Relaxed structures from a DFT study of interstitial H in amorphous In-Ga oxide (In:Ga = 1:1)

They can include metastable forms and reference structures, such as a clean host or a free molecule. Learned potentials proposed many of the starting structures, and made any amorphous part.

A periodic cell (Ga36HIn36O108, charge +1), relaxed in r2SCAN:
181
Lattice="13.1988 0 0 0 13.1988 0 0 0 13.1988" pbc="T T T"
O 6.311 3.478 0.074
Ga 7.455 12.236 0.104
In 7.014 7.54 0.263
In 4.873 10.031 0.265
O 0.612 3.802 0.409
In 12.122 9.825 0.381
Ga 10.447 13.024 0.382
Ga 6.023 1.637 0.515
Ga 5.067 4.731 0.532
O 9.028 6.909 0.628
O 2.239 6.139 0.659
O 3.026 9.004 0.708
O 11.764 11.831 0.928
O 1.478 11.864 1.017
O 12.948 1.212 1.298
In 8.889 2.92 1.289
O 10.926 3.53 1.28
In 12.412 5.002 1.308
O 6.573 9.242 1.363
O 5.825 6.122 1.519
O 9.792 0.988 1.639
O 4.769 0.936 1.726
O 0.492 9.381 1.734
O 3.993 11.188 1.673
O 3.867 4.028 1.823
O 12.014 6.947 1.783
Ga 13.196 12.652 1.751
Ga 10.199 7.49 1.907
O 10.615 9.292 1.916
Ga 2.278 10.301 1.87
O 7.102 12.211 1.905
O 7.202 1.972 2.14
Ga 11.844 2.311 2.31
Ga 3.987 2.316 2.607
In 2.859 5.869 2.635
O 8.278 4.249 2.889
Ga 13.171 8.01 2.869
In 5.225 12.261 2.894
O 12.94 3.724 3.041
Ga 6.936 9.313 3.121
In 8.338 0.297 3.181
O 2.365 1.782 3.31
Ga 5.879 6.296 3.396
O 1.087 6.701 3.476
O 13.003 12.363 3.527
O 9.846 6.851 3.591
O 4.221 7.109 3.596
Ga 6.901 3.117 3.682
O 2.368 10.114 3.723
In 10.606 10.298 3.728
O 9.97 12.278 3.743
Ga 1.264 3.181 3.839
O 7.068 7.605 3.822
O 11.358 1.616 3.871
O 5.621 10.21 4.023
O 5.119 2.524 4.061
Ga 9.326 5.145 4.058
O 2.499 4.503 4.232
O 8.536 9.756 4.151
O 12.472 9.025 4.256
O 6.115 4.833 4.547
Ga 11.492 13.05 4.479
O 8.028 1.936 4.639
O 6.997 12.528 4.627
O 4.24 12.906 4.628
In 3.989 8.984 4.688
In 0.655 10.818 4.706
O 10.526 4.244 5.086
In 2.503 0.762 5.203
In 8.735 7.82 5.207
O 0.81 2.291 5.444
In 4.265 3.779 5.504
In 1.4 6.193 5.525
O 11.652 11.076 5.488
In 11.926 2.686 5.595
O 8.476 5.808 5.7
O 2.553 7.976 5.776
In 7.539 10.8 5.75
Ga 5.634 13.058 5.788
O 1.371 12.441 5.902
O 11.531 0.551 6.168
O 0.008 4.667 6.295
Ga 7.751 1.887 6.45
Ga 6.879 5.242 6.537
O 10.269 8.35 6.494
In 12.172 9.041 6.482
O 3.244 2.177 6.605
O 5.506 6.742 6.646
O 4.981 9.547 6.626
O 5.985 1.378 6.718
O 2.894 5.051 6.695
O 0.82 10.072 6.728
Ga 9.724 4.366 6.762
O 7.664 8.871 6.842
O 8.063 3.613 6.923
O 0.237 7.384 7.044
O 5.466 4.202 7.162
O 9.079 11.309 7.203
O 6.306 11.83 7.177
In 1.554 3.363 7.254
In 11.061 12.116 7.317
O 10.992 3.081 7.435
Ga 1.929 8.677 7.39
O 3.726 12.574 7.404
Ga 6.021 8.28 7.49
Ga 1.881 11.678 7.488
O 8.753 0.909 7.639
Ga 4.078 6.069 7.675
Ga 4.689 10.978 7.813
In 12.358 5.749 7.934
O 10.277 5.577 8.04
O 2.937 10.222 8.105
In 9.403 9.34 8.188
In 4.502 1.191 8.258
O 11.497 10.202 8.27
Ga 10.214 1.785 8.439
O 2.967 7.416 8.376
O 7.268 5.605 8.453
In 7.841 12.418 8.682
O 0.984 4.797 8.811
O 11.294 0.35 8.923
O 1.062 2.107 8.979
Ga 5.865 4.21 9.012
O 0.938 12.106 9.042
Ga 8.861 6.131 9.13
O 4.433 2.971 9.246
O 5.901 8.204 9.323
O 4.574 5.536 9.398
O 1.132 9.018 9.491
O 6.25 0.368 9.644
O 9.398 7.811 9.62
In 1.532 6.83 9.72
O 8.26 10.499 9.693
O 4.971 10.806 9.712
Ga 1.485 0.512 9.841
O 12.544 6.802 9.789
In 12.838 10.477 9.899
O 3.326 0.569 9.994
O 9.571 2.522 9.993
Ga 0.773 3.589 10.181
In 3.021 9.758 10.199
O 6.785 3.433 10.447
O 8.89 13.044 10.438
Ga 10.726 13.19 10.635
In 6.61 9.651 10.68
In 7.763 1.572 10.808
In 4.997 6.915 10.811
O 11.209 11.425 10.828
O 9.002 5.447 10.887
O 12.379 3.172 11.014
In 4.823 12.618 11.039
In 3.945 2.633 11.182
O 2.997 7.747 11.178
In 10.467 3.874 11.339
O 1.115 5.469 11.354
O 1.886 2.903 11.542
In 9.542 10.369 11.477
O 0.911 0.2 11.616
Ga 12.712 6.439 11.561
O 3.184 11.216 11.737
In 9.703 7.278 11.805
Ga 7.424 4.444 11.852
O 0.393 10.389 11.932
H 0.421 8.812 11.981
O 8.143 8.81 11.968
O 6.441 5.985 12.08
O 5.432 8.535 12.113
O 11.013 8.901 12.071
O 11.167 0.867 12.202
O 4.858 1.174 12.242
O 3.884 4.562 12.27
O 6.173 11.343 12.252
O 11.341 5.671 12.424
O 0.447 7.888 12.391
Ga 1.527 11.798 12.362
In 13.189 1.927 12.54
O 8.816 3.386 12.5
Ga 2.051 4.558 12.726
O 7.445 0.823 12.793
Ga 2.263 7.714 12.924
O 9.198 11.727 13.049

A periodic cell (Ga36HIn36O108, charge +1), relaxed in HSE06:
181
Lattice="13.1988 0 0 0 13.1988 0 0 0 13.1988" pbc="T T T"
O 6.274 3.476 0.06
Ga 7.428 12.248 0.091
In 7.022 7.527 0.261
In 4.903 10.002 0.293
O 0.585 3.804 0.382
In 12.114 9.827 0.385
Ga 10.419 13.011 0.379
Ga 6.004 1.642 0.512
Ga 5.043 4.721 0.555
O 9.034 6.93 0.631
O 2.251 6.14 0.661
O 3.034 9.005 0.685
O 11.74 11.823 0.921
O 1.444 11.848 0.989
O 12.96 1.201 1.278
In 8.919 2.897 1.328
O 10.951 3.499 1.313
In 12.389 5.001 1.27
O 6.586 9.214 1.375
O 5.842 6.105 1.522
O 9.721 0.939 1.631
O 3.964 11.209 1.607
O 4.749 0.966 1.732
O 0.486 9.355 1.705
Ga 13.175 12.641 1.734
O 12.007 6.92 1.816
Ga 2.266 10.296 1.835
O 3.855 4.043 1.855
Ga 10.2 7.487 1.919
O 10.628 9.283 1.938
O 7.046 12.231 1.888
O 7.191 1.99 2.133
Ga 11.948 2.342 2.327
Ga 3.982 2.334 2.635
In 2.843 5.875 2.645
O 8.316 4.217 2.926
Ga 13.169 8.009 2.871
In 5.167 12.255 2.864
O 13.003 3.753 3.021
Ga 6.905 9.316 3.145
In 8.298 0.272 3.171
O 2.37 1.81 3.366
Ga 5.876 6.299 3.4
O 1.103 6.729 3.498
O 12.974 12.333 3.503
O 9.821 6.849 3.595
O 4.217 7.107 3.58
Ga 6.908 3.112 3.687
O 2.35 10.118 3.688
In 10.599 10.298 3.731
O 9.946 12.267 3.747
O 11.41 1.607 3.85
Ga 1.277 3.213 3.901
O 7.042 7.619 3.857
O 5.527 10.207 3.933
O 5.117 2.56 4.075
Ga 9.345 5.139 4.085
O 12.479 9.044 4.246
O 8.52 9.757 4.159
O 2.512 4.531 4.263
Ga 11.475 13.036 4.455
O 7.998 1.892 4.636
O 6.132 4.845 4.554
O 7.014 12.477 4.644
O 4.262 12.927 4.613
In 3.963 8.985 4.663
In 0.661 10.829 4.689
O 10.552 4.231 5.101
In 2.536 0.776 5.226
In 8.728 7.821 5.212
O 0.791 2.32 5.484
In 4.281 3.796 5.528
In 1.42 6.21 5.537
O 11.642 11.076 5.481
In 11.904 2.632 5.617
O 8.498 5.816 5.716
O 2.562 7.984 5.782
In 7.642 10.831 5.787
Ga 5.647 13.013 5.79
O 1.403 12.446 5.875
O 11.511 0.529 6.146
O 0.042 4.719 6.313
Ga 7.738 1.878 6.449
Ga 6.901 5.235 6.548
O 10.267 8.393 6.473
In 12.176 9.06 6.461
O 3.24 2.197 6.617
O 4.975 9.543 6.61
O 5.984 1.338 6.72
O 2.918 5.057 6.716
O 5.53 6.733 6.682
O 0.83 10.086 6.7
Ga 9.747 4.356 6.772
O 7.678 8.893 6.845
O 8.085 3.604 6.883
O 0.238 7.423 7.039
O 5.498 4.183 7.172
O 9.112 11.321 7.245
O 6.33 11.799 7.184
In 1.552 3.391 7.263
In 11.086 12.114 7.32
O 10.975 3.044 7.44
Ga 1.923 8.684 7.39
O 3.752 12.571 7.386
Ga 6.032 8.299 7.475
Ga 1.886 11.677 7.467
O 8.721 0.914 7.662
Ga 4.091 6.08 7.695
Ga 4.695 10.968 7.804
In 12.386 5.787 7.934
O 10.315 5.567 8.04
O 2.936 10.228 8.095
In 9.424 9.34 8.197
In 4.511 1.193 8.256
O 11.521 10.204 8.254
O 2.954 7.411 8.376
Ga 10.183 1.775 8.465
O 7.311 5.579 8.456
In 7.834 12.409 8.697
O 0.979 4.802 8.829
O 11.269 0.34 8.922
O 1.05 2.117 8.968
Ga 5.89 4.211 9.025
O 0.928 12.12 9.006
Ga 8.897 6.127 9.129
O 4.485 2.951 9.279
O 5.918 8.218 9.313
O 4.606 5.542 9.407
O 1.143 9.033 9.489
O 9.425 7.811 9.607
O 6.238 0.346 9.651
In 1.545 6.842 9.736
O 8.259 10.492 9.701
O 4.963 10.797 9.708
Ga 1.479 0.517 9.818
O 12.571 6.816 9.79
In 12.844 10.485 9.885
O 3.317 0.573 9.967
O 9.562 2.506 10.029
Ga 0.749 3.581 10.177
In 3.022 9.763 10.185
O 6.832 3.438 10.45
O 8.876 13.049 10.431
Ga 10.709 13.164 10.633
In 6.606 9.659 10.679
In 7.732 1.554 10.79
In 5.03 6.937 10.795
O 11.18 11.395 10.79
O 9.039 5.459 10.884
O 12.359 3.181 11.024
In 4.794 12.612 11.035
In 3.917 2.619 11.188
O 3.022 7.753 11.167
In 10.447 3.877 11.349
O 1.124 5.487 11.358
O 1.866 2.903 11.527
In 9.533 10.35 11.487
O 0.896 0.208 11.589
Ga 12.722 6.447 11.557
O 3.137 11.239 11.679
In 9.699 7.276 11.811
Ga 7.408 4.429 11.889
O 0.357 10.398 11.918
H 0.425 8.822 11.983
O 8.139 8.796 11.952
O 6.455 5.993 12.068
O 5.447 8.538 12.113
O 10.992 8.895 12.106
O 11.164 0.829 12.199
O 4.829 1.16 12.239
O 3.864 4.521 12.297
O 6.148 11.338 12.253
Ga 1.498 11.801 12.335
O 11.361 5.678 12.429
O 0.47 7.896 12.37
In 13.173 1.918 12.522
O 8.833 3.46 12.571
Ga 2.036 4.557 12.724
O 7.412 0.83 12.771
Ga 2.277 7.705 12.911
O 9.166 11.725 13.028

A periodic cell (Ga36HIn36O108, charge -1), relaxed in r2SCAN:
181
Lattice="13.1988 0 0 0 13.1988 0 0 0 13.1988" pbc="T T T"
Ga 7.404 12.211 0.092
In 7.09 7.584 0.235
In 12.306 9.68 0.183
In 4.826 10.035 0.206
Ga 10.411 12.982 0.372
Ga 5.913 1.537 0.487
Ga 5.186 4.843 0.539
O 9.115 6.942 0.518
O 2.937 9.144 0.622
H 2.541 1.694 0.744
O 1.012 4.042 0.681
O 2.394 6.386 0.665
O 11.746 11.754 0.796
O 1.49 11.887 1.037
O 10.941 3.393 1.088
O 12.876 1.149 1.235
In 12.446 4.935 1.24
In 8.846 2.876 1.283
O 6.556 9.252 1.354
O 6.02 6.119 1.557
O 9.743 0.945 1.662
O 3.88 4.133 1.747
O 4.02 11.17 1.684
Ga 13.125 12.588 1.676
O 4.726 0.904 1.752
O 10.712 9.258 1.836
O 0.495 9.411 1.791
O 11.998 6.837 1.888
Ga 10.236 7.478 1.854
Ga 2.287 10.343 1.896
O 7.069 12.222 1.901
O 7.116 2.017 2.068
Ga 11.776 2.204 2.248
Ga 3.852 2.345 2.461
In 2.79 5.873 2.615
O 8.273 4.222 2.856
Ga 13.136 8.002 2.858
In 5.198 12.273 2.911
O 12.827 3.645 3.014
Ga 6.88 9.343 3.118
In 8.277 0.283 3.185
O 2.306 1.823 3.341
Ga 5.854 6.319 3.413
O 1.072 6.737 3.518
O 9.732 6.883 3.521
O 12.915 12.313 3.465
Ga 6.819 3.12 3.632
O 4.187 7.101 3.582
In 10.618 10.278 3.642
O 11.283 1.573 3.845
Ga 1.181 3.199 3.836
O 2.37 10.142 3.751
O 9.901 12.237 3.76
O 5.007 2.625 3.942
O 6.976 7.662 3.889
Ga 9.293 5.166 4.013
O 5.572 10.22 4.043
O 8.521 9.774 4.095
O 2.422 4.519 4.231
O 12.431 9.014 4.258
O 6.118 4.847 4.544
O 4.19 12.995 4.544
Ga 11.438 13.007 4.477
O 7.962 1.937 4.581
O 6.909 12.546 4.649
In 3.966 8.968 4.714
In 0.616 10.82 4.662
O 10.515 4.253 5.016
In 2.487 0.79 5.216
In 8.682 7.847 5.179
O 0.759 2.312 5.463
In 4.205 3.777 5.486
O 11.65 11.098 5.471
In 11.873 2.664 5.554
In 1.37 6.198 5.552
O 8.462 5.825 5.654
In 7.614 10.866 5.716
O 2.514 7.983 5.811
O 1.343 12.454 5.901
Ga 5.479 12.983 5.868
O 11.514 0.554 6.15
O 13.195 4.685 6.339
Ga 7.702 1.885 6.405
O 10.215 8.43 6.426
Ga 6.853 5.234 6.476
In 12.135 9.027 6.473
O 3.201 2.205 6.641
O 5.483 6.737 6.649
O 5.963 1.365 6.682
Ga 9.711 4.395 6.689
O 2.877 5.06 6.717
O 4.88 9.494 6.675
O 0.776 10.061 6.687
O 8.058 3.619 6.83
O 7.623 8.906 6.816
O 5.461 4.167 7.122
O 0.192 7.387 7.083
O 9.123 11.371 7.183
O 6.378 11.734 7.201
O 3.979 12.621 7.155
In 1.505 3.376 7.311
In 11.119 12.129 7.345
O 10.954 3.108 7.401
Ga 1.886 8.687 7.429
Ga 6.004 8.278 7.509
Ga 1.654 11.62 7.485
O 8.71 0.987 7.662
Ga 4.048 6.102 7.698
Ga 4.673 10.983 7.794
O 10.281 5.66 7.896
In 12.354 5.725 8.013
In 9.368 9.402 8.14
O 2.871 10.351 8.107
In 4.512 1.218 8.27
O 11.488 10.197 8.276
O 7.306 5.584 8.387
O 2.922 7.422 8.409
Ga 10.183 1.843 8.45
In 7.815 12.443 8.66
O 11.265 0.398 8.905
O 0.937 4.766 8.906
Ga 5.903 4.23 8.951
Ga 8.903 6.159 9.035
O 0.741 12.144 9
O 1.132 2.135 9.073
O 4.541 2.946 9.347
O 5.865 8.118 9.338
O 4.613 5.543 9.382
O 1.089 9.043 9.386
O 9.358 7.859 9.514
O 6.262 0.409 9.638
O 3.299 0.236 9.703
O 8.218 10.509 9.659
O 4.96 10.758 9.677
Ga 1.49 0.482 9.835
In 1.45 6.893 9.765
O 12.475 6.781 9.879
In 12.775 10.432 9.976
O 9.726 2.497 10.114
In 2.969 9.79 10.202
Ga 0.933 3.573 10.349
O 6.885 3.497 10.402
O 8.847 13.026 10.415
Ga 10.679 0.058 10.614
In 6.579 9.586 10.634
In 7.804 1.593 10.842
O 9.16 5.531 10.774
O 11.192 11.509 10.837
In 4.881 6.818 10.959
In 4.812 12.605 10.96
O 2.881 7.854 11.191
In 4.428 2.955 11.385
O 1.147 5.53 11.39
In 9.495 10.455 11.437
O 12.842 2.914 11.493
O 1.108 0.253 11.647
O 2.332 3.201 11.574
Ga 7.751 4.63 11.587
Ga 12.688 6.409 11.676
In 9.717 7.351 11.672
O 3.27 11.195 11.765
In 10.828 3.214 11.861
O 8.142 8.843 11.924
O 10.992 8.981 11.881
O 0.505 10.478 11.878
O 6.616 5.973 12.089
O 5.436 8.477 12.131
O 10.821 0.961 12.203
O 4.759 1.079 12.182
O 4.08 5.097 12.216
O 6.168 11.309 12.216
Ga 1.629 11.839 12.38
O 8.773 3.388 12.497
O 11.447 5.396 12.502
O 0.191 7.824 12.632
Ga 2.252 4.851 12.748
O 7.395 0.806 12.791
Ga 2.003 7.911 12.91
In 1.064 2.002 12.998
O 5.912 3.312 13.05
O 9.139 11.696 13.075

A periodic cell (Ga36HIn36O108, charge -1), relaxed in HSE06:
181
Lattice="13.1988 0 0 0 13.1988 0 0 0 13.1988" pbc="T T T"
Ga 7.371 12.223 0.078
In 7.085 7.569 0.246
In 12.307 9.678 0.176
In 4.843 10.009 0.226
Ga 10.375 12.971 0.377
Ga 5.89 1.552 0.484
Ga 5.17 4.842 0.539
O 9.106 6.955 0.541
O 0.985 4.037 0.642
O 2.947 9.136 0.614
H 2.493 1.61 0.699
O 2.364 6.381 0.684
O 11.712 11.744 0.792
O 1.452 11.865 1.005
O 10.963 3.373 1.1
O 12.866 1.135 1.22
In 12.441 4.939 1.212
In 8.867 2.869 1.313
O 6.554 9.229 1.368
O 6.023 6.101 1.568
O 3.989 11.198 1.625
O 9.665 0.91 1.653
Ga 13.099 12.575 1.655
O 4.704 0.947 1.76
O 3.875 4.143 1.766
O 0.492 9.388 1.767
O 11.996 6.818 1.906
Ga 10.238 7.473 1.871
O 10.717 9.246 1.865
Ga 2.273 10.342 1.865
O 7.013 12.252 1.885
O 7.094 2.068 2.053
Ga 11.856 2.235 2.26
Ga 3.876 2.382 2.518
In 2.794 5.89 2.627
O 8.329 4.198 2.898
Ga 13.135 7.999 2.858
In 5.143 12.275 2.88
O 12.872 3.666 3.004
Ga 6.859 9.344 3.138
In 8.244 0.257 3.179
O 2.321 1.861 3.381
Ga 5.864 6.323 3.422
O 12.893 12.288 3.443
O 1.091 6.761 3.534
O 9.733 6.88 3.538
Ga 6.841 3.129 3.642
O 4.196 7.103 3.581
In 10.608 10.275 3.643
O 2.355 10.148 3.722
O 9.887 12.226 3.747
O 11.31 1.565 3.821
Ga 1.194 3.232 3.885
O 6.975 7.67 3.908
O 5.023 2.663 3.979
Ga 9.326 5.165 4.048
O 5.498 10.216 3.97
O 8.505 9.776 4.113
O 12.441 9.029 4.249
O 2.439 4.547 4.251
Ga 11.424 12.993 4.446
O 4.218 13.025 4.534
O 7.941 1.895 4.573
O 6.154 4.862 4.552
In 0.618 10.828 4.643
In 3.947 8.977 4.697
O 6.925 12.498 4.662
O 10.552 4.246 5.042
In 2.519 0.803 5.227
In 8.686 7.849 5.188
O 0.739 2.343 5.492
In 4.225 3.794 5.523
O 11.633 11.093 5.458
In 11.853 2.607 5.566
In 1.397 6.22 5.559
O 8.494 5.836 5.677
O 2.529 7.995 5.82
In 7.668 10.873 5.751
O 1.38 12.457 5.87
Ga 5.504 12.969 5.861
O 11.499 0.524 6.123
Ga 7.708 1.877 6.403
O 0.044 4.745 6.359
O 10.217 8.447 6.428
Ga 6.884 5.227 6.488
In 12.133 9.047 6.451
O 3.197 2.222 6.643
O 5.977 1.345 6.687
Ga 9.745 4.382 6.71
O 2.909 5.069 6.734
O 5.506 6.727 6.685
O 4.901 9.499 6.655
O 0.778 10.075 6.66
O 8.091 3.61 6.79
O 7.64 8.912 6.827
O 5.505 4.147 7.132
O 0.197 7.433 7.076
O 4.011 12.623 7.14
O 9.135 11.366 7.218
O 6.4 11.721 7.21
In 1.507 3.405 7.316
In 11.113 12.124 7.336
O 10.952 3.063 7.402
Ga 1.873 8.695 7.428
Ga 6.015 8.289 7.506
Ga 1.657 11.617 7.456
O 8.698 0.98 7.671
Ga 4.061 6.119 7.723
Ga 4.682 10.98 7.781
O 10.323 5.628 7.928
In 12.388 5.771 8.012
O 2.877 10.357 8.081
In 9.385 9.396 8.158
In 4.535 1.219 8.266
O 11.506 10.207 8.257
O 7.349 5.558 8.39
O 2.907 7.421 8.411
Ga 10.167 1.826 8.472
In 7.806 12.432 8.675
O 11.242 0.373 8.905
O 0.932 4.773 8.916
Ga 5.928 4.232 8.963
Ga 8.934 6.153 9.046
O 0.747 12.16 8.961
O 1.132 2.148 9.06
O 5.862 8.127 9.335
O 4.587 2.933 9.365
O 4.643 5.548 9.393
O 1.105 9.071 9.382
O 9.385 7.854 9.516
O 6.251 0.39 9.644
O 3.303 0.25 9.676
O 8.217 10.498 9.678
O 4.953 10.751 9.668
Ga 1.496 0.492 9.806
In 1.459 6.918 9.784
O 12.506 6.806 9.875
In 12.789 10.468 9.944
O 9.717 2.485 10.132
In 2.985 9.789 10.177
Ga 0.918 3.572 10.341
O 6.926 3.494 10.401
O 8.827 13.038 10.404
Ga 10.655 0.021 10.614
In 6.57 9.581 10.634
In 7.776 1.582 10.831
O 9.15 5.548 10.793
O 11.151 11.467 10.8
In 4.887 6.81 10.974
In 4.784 12.6 10.955
O 2.892 7.865 11.188
In 4.393 2.934 11.387
O 1.148 5.552 11.388
O 12.827 2.915 11.483
In 9.483 10.42 11.46
O 1.095 0.254 11.606
O 2.321 3.216 11.56
Ga 7.76 4.622 11.603
Ga 12.689 6.421 11.67
In 9.695 7.343 11.698
O 3.227 11.202 11.713
In 10.82 3.174 11.87
O 8.121 8.821 11.92
O 10.952 8.957 11.947
O 0.449 10.507 11.86
O 6.613 5.959 12.107
O 5.439 8.468 12.134
O 10.811 0.928 12.198
O 4.737 1.065 12.177
O 4.061 5.117 12.23
O 6.136 11.3 12.219
Ga 1.603 11.845 12.349
O 8.793 3.413 12.54
O 11.458 5.403 12.496
O 0.202 7.839 12.612
Ga 2.235 4.859 12.744
O 7.356 0.811 12.771
Ga 2.009 7.902 12.909
In 1.049 1.996 12.975
O 5.858 3.311 13.02
O 9.1 11.697 13.055

A periodic cell (Ga36HIn36O108, charge -1), relaxed in r2SCAN:
181
Lattice="13.1988 0 0 0 13.1988 0 0 0 13.1988" pbc="T T T"
O 6.436 3.513 0.103
Ga 7.473 12.284 0.107
In 7.08 7.566 0.224
In 12.36 9.665 0.184
In 4.885 10.044 0.255
Ga 10.55 12.984 0.35
Ga 6.052 1.674 0.491
Ga 5.187 4.812 0.481
O 9.118 6.915 0.513
O 2.446 6.169 0.596
O 1.073 3.527 0.69
O 3.035 9.049 0.723
O 11.822 11.721 0.855
O 1.547 11.914 1.077
In 8.85 2.994 1.186
O 12.839 1.141 1.337
O 10.885 3.578 1.368
O 6.605 9.249 1.363
In 12.633 4.831 1.544
O 5.931 6.178 1.534
O 9.893 1.027 1.592
O 4.816 0.964 1.711
O 4.055 11.192 1.705
O 4.047 4.081 1.842
O 10.675 9.291 1.811
O 0.548 9.414 1.79
Ga 13.176 12.577 1.752
Ga 10.233 7.498 1.862
Ga 2.327 10.323 1.915
O 7.147 12.245 1.911
O 11.979 6.891 2.013
O 7.264 1.961 2.122
Ga 11.552 2.116 2.259
Ga 4.032 2.353 2.584
In 2.905 5.852 2.59
O 8.229 4.28 2.846
Ga 13.172 8.017 2.879
In 5.274 12.298 2.901
Ga 6.942 9.332 3.124
In 8.392 0.331 3.177
O 12.86 3.549 3.189
O 2.438 1.745 3.297
Ga 5.881 6.322 3.397
O 1.146 6.712 3.446
O 9.675 6.914 3.52
O 12.995 12.347 3.54
O 4.214 7.116 3.594
In 10.641 10.294 3.613
Ga 6.912 3.123 3.657
O 9.995 12.267 3.681
Ga 1.298 3.104 3.797
O 2.42 10.125 3.771
O 11.207 1.567 3.922
O 6.971 7.671 3.938
Ga 9.284 5.19 3.998
O 5.151 2.52 4.061
O 8.56 9.77 4.129
O 5.658 10.246 4.059
O 2.509 4.466 4.181
O 12.496 9.06 4.259
O 6.099 4.856 4.546
Ga 11.486 13.009 4.532
O 8.047 1.961 4.621
O 7.034 12.556 4.636
O 4.264 12.899 4.632
In 4.023 8.974 4.726
In 0.67 10.809 4.713
O 10.524 4.338 5.016
In 2.52 0.74 5.214
In 8.717 7.841 5.21
O 0.842 2.246 5.432
In 11.966 2.776 5.445
In 4.25 3.771 5.498
In 1.443 6.193 5.477
O 11.618 11.076 5.473
O 8.446 5.818 5.678
In 7.544 10.797 5.733
Ga 5.649 13.027 5.801
O 2.633 7.939 5.864
O 1.391 12.417 5.918
O 11.578 0.54 6.199
O 0.034 4.642 6.194
Ga 7.748 1.892 6.428
Ga 6.833 5.24 6.486
O 10.259 8.332 6.497
In 12.15 9.061 6.464
O 3.244 2.164 6.61
O 6.001 1.351 6.719
Ga 9.71 4.379 6.694
O 2.873 5.02 6.693
O 5.4 6.727 6.676
O 4.978 9.54 6.652
O 0.825 10.063 6.74
O 7.642 8.869 6.85
O 8.072 3.611 6.894
O 0.207 7.381 6.877
O 5.497 4.121 7.115
O 9.083 11.32 7.191
O 6.313 11.809 7.181
O 11.017 3.096 7.302
In 1.521 3.345 7.269
In 11.088 12.113 7.337
Ga 1.875 8.637 7.441
O 3.735 12.552 7.41
Ga 6.005 8.246 7.499
Ga 1.879 11.654 7.516
O 8.776 0.906 7.588
Ga 3.937 6.128 7.72
In 12.346 5.74 7.772
Ga 4.686 10.96 7.845
O 10.252 5.533 8.03
In 4.505 1.194 8.24
In 9.399 9.371 8.169
O 2.936 10.193 8.157
Ga 10.261 1.8 8.322
O 11.492 10.208 8.271
O 7.215 5.624 8.375
O 2.74 7.321 8.485
In 7.853 12.446 8.669
O 0.837 4.795 8.809
O 11.326 0.399 8.9
O 1.032 2.115 8.991
Ga 5.83 4.233 8.961
Ga 8.803 6.131 9.058
O 0.967 12.116 9.078
O 4.397 2.993 9.191
O 5.851 8.191 9.332
O 4.564 5.561 9.388
O 12.427 7.011 9.452
O 9.325 7.815 9.533
O 1.069 9.065 9.471
O 6.276 0.404 9.631
O 8.251 10.537 9.688
O 4.98 10.832 9.731
Ga 1.503 0.539 9.855
O 9.606 2.578 9.865
O 3.354 0.577 9.984
In 1.286 6.951 9.963
In 12.793 10.461 9.976
Ga 0.727 3.625 10.211
H 11.908 6.604 10.19
In 2.91 9.836 10.274
O 6.732 3.439 10.417
O 8.918 13.104 10.414
Ga 10.76 0.08 10.615
In 6.599 9.648 10.652
In 7.814 1.634 10.784
O 8.815 5.489 10.82
In 4.883 6.933 10.849
O 11.196 11.505 10.784
In 4.871 12.644 11.034
In 3.973 2.649 11.136
O 12.411 3.179 11.17
In 10.478 3.967 11.164
O 2.918 7.839 11.232
O 1.06 5.426 11.432
O 1.932 2.946 11.475
O 11.305 5.917 11.519
In 9.532 10.46 11.479
O 1.012 0.283 11.665
In 9.737 7.361 11.658
Ga 7.435 4.493 11.769
O 3.268 11.276 11.797
O 8.144 8.846 11.933
O 11.007 9.026 11.923
O 0.535 10.514 11.893
O 6.343 5.965 12.132
O 5.444 8.547 12.111
O 11.22 0.87 12.2
O 4.89 1.212 12.229
O 3.971 4.529 12.251
O 6.207 11.37 12.263
O 8.863 3.392 12.372
Ga 1.609 11.891 12.416
Ga 12.829 6.096 12.564
O 0.32 7.831 12.57
In 0.136 1.969 12.657
O 7.476 0.864 12.774
Ga 2.156 4.523 12.757
Ga 2.116 7.812 12.983
O 9.208 11.774 13.062
